Computed properties of RbK2Ag3Sb2 (R-3m)

This crystal was modelled from K3Ag3Sb2 (R-3m; itself a constructed crystal) by replacing 33.3% of the K by Rb in an ordered pattern.

Method
Structure relaxed by r2SCAN in our DFT code. Also run on that structure: the hybrid HSE06 (VASP). Relaxed separately: PBEsol (our DFT code).

Computing times, on virtual CPUs of a shared AMD EPYC server
Method | k-points | One run
r2SCAN (our DFT code) | 5×5×5 | 48 s on 1 CPU
PBEsol (our DFT code) | 5×5×5 | 22 s on 1 CPU
r2SCAN+D3(BJ) (VASP) | 5×5×5 | not given
HSE06 (VASP) | 3×3×3 | not given
DSH (VASP) | 3×3×3 | not given
One run is the wall time to compute the 8-atom cell from scratch, at fixed geometry with those k-points, plus any analysis of its bands, orbitals and charges, which differs between methods. One run of DSH (VASP) leaves out the run for its permittivity.

Spin-orbit coupling is left out of the properties listed below, though the crystal holds Sb.

Structure
data_RbK2Ag3Sb2
_symmetry_space_group_name_H-M 'R-3m'
_symmetry_Int_Tables_number 166
_cell_length_a 6.201
_cell_length_b 6.201
_cell_length_c 22.912
_cell_angle_alpha 90
_cell_angle_beta 90
_cell_angle_gamma 120
loop_
_atom_site_label
_atom_site_fract_x
_atom_site_fract_y
_atom_site_fract_z
Rb1 0 0 0
K1 0 0 0.413
Ag1 0 0.5 0.5
Sb1 0 0 0.256

Properties
Band gap (eV): r2SCAN gives 1.45, HSE06 gives 1.74, PBEsol gives 1.06
Formation energy (eV/atom): r2SCAN gives −0.437, PBEsol gives −0.323
Volume per atom (Å³): r2SCAN gives 31.79, PBEsol gives 30.48
Mean static permittivity: r2SCAN gives 11.5
Bulk modulus (GPa): PBEsol gives 22
Harmonic-mean electron mass (m_e): r2SCAN gives 0.283, PBEsol gives 0.233

In r2SCAN the gap is direct; the valence edge is mainly Sb p, Ag d and Ag s. HLE16 in the program VASP disagrees on the harmonic-mean electron mass, giving 0.467 m_e.

Stability
At 0 K, r2SCAN finds no imaginary vibration at the zone centre. Its r2SCAN energy of mixing from K3Ag3Sb2 and Rb3Ag3Sb2 in the R-3m structure is −13 meV/atom.